Tetragonal NaAlGeSe4 from first principles

NaAlGeSe4 was derived from AgAlGeSe4 (I-4; itself a constructed crystal) by replacing Ag by Na.

How was it computed?
We optimised the atoms and lattice with plane-wave PBEsol in VASP, keeping the symmetry. For comparison we relaxed it with the hybrid HSE06 (VASP) and the machine-learned potential PET-OMAD-S.

Computing times, on virtual CPUs of a shared AMD EPYC server
Method | k-points | One run
PBEsol (VASP) | 6×6×6 | 73 s on 1 CPU
r2SCAN (VASP) | 6×6×6 | 2.6 min on 1 CPU
mBEEF (VASP) | 6×6×6 | 2.8 min on 2 CPUs
HSE06 (VASP) | 3×3×3 | 2.3 min on 12 CPUs
HSEsol (VASP) | 3×3×3 | 2.7 min on 8 CPUs
PET-OMAD-S | n/a | under 1 s on 1 CPU
One run is the wall time to compute the 7-atom cell from scratch, at fixed geometry with those k-points, plus any analysis of its bands, orbitals and charges, which differs between methods. Semilocal runs correct the energies, forces and stresses of HSE06 (VASP) and HSEsol (VASP) for a coarse k-mesh, and a single run's time leaves them out.

The cell's proportions changed by 33% as it relaxed. The HSE06 k-mesh is coarse, which can put its gap about 0.05 eV off.

What does the calculation predict?
Band gap (eV): PBEsol gives 1.82, HSE06 gives 3.08
Formation energy (eV/atom): PBEsol gives −0.671, HSE06 gives −0.819, PET-OMAD-S gives −0.670
Volume per atom (Å³): PBEsol gives 26.41, HSE06 gives 27.45, PET-OMAD-S gives 26.55
Mean static permittivity: PBEsol gives 9.1
Bulk modulus (GPa): PBEsol gives 21, PET-OMAD-S gives 21
Harmonic-mean electron mass (m_e): PBEsol gives 0.554, HSE06 gives 0.667

In PBEsol the gap is indirect; the valence edge is mainly Se p; the conduction edge is mainly Se p and Ge s. mBEEF in the program VASP disagrees on the harmonic-mean electron mass, giving 0.865 m_e.

What is known of its stability?
At 0 K, PBEsol finds no imaginary vibration at the zone centre.

Where are the atoms?
data_NaAlGeSe4
_symmetry_space_group_name_H-M 'I-4'
_symmetry_Int_Tables_number 82
_cell_length_a 6.446
_cell_length_b 6.446
_cell_length_c 8.9
_cell_angle_alpha 90
_cell_angle_beta 90
_cell_angle_gamma 90
loop_
_atom_site_label
_atom_site_fract_x
_atom_site_fract_y
_atom_site_fract_z
Al1 0.5 0 0.25
Ge1 0 0 0.5
Se1 0.223 0.2076 0.3507
Na1 0 0 0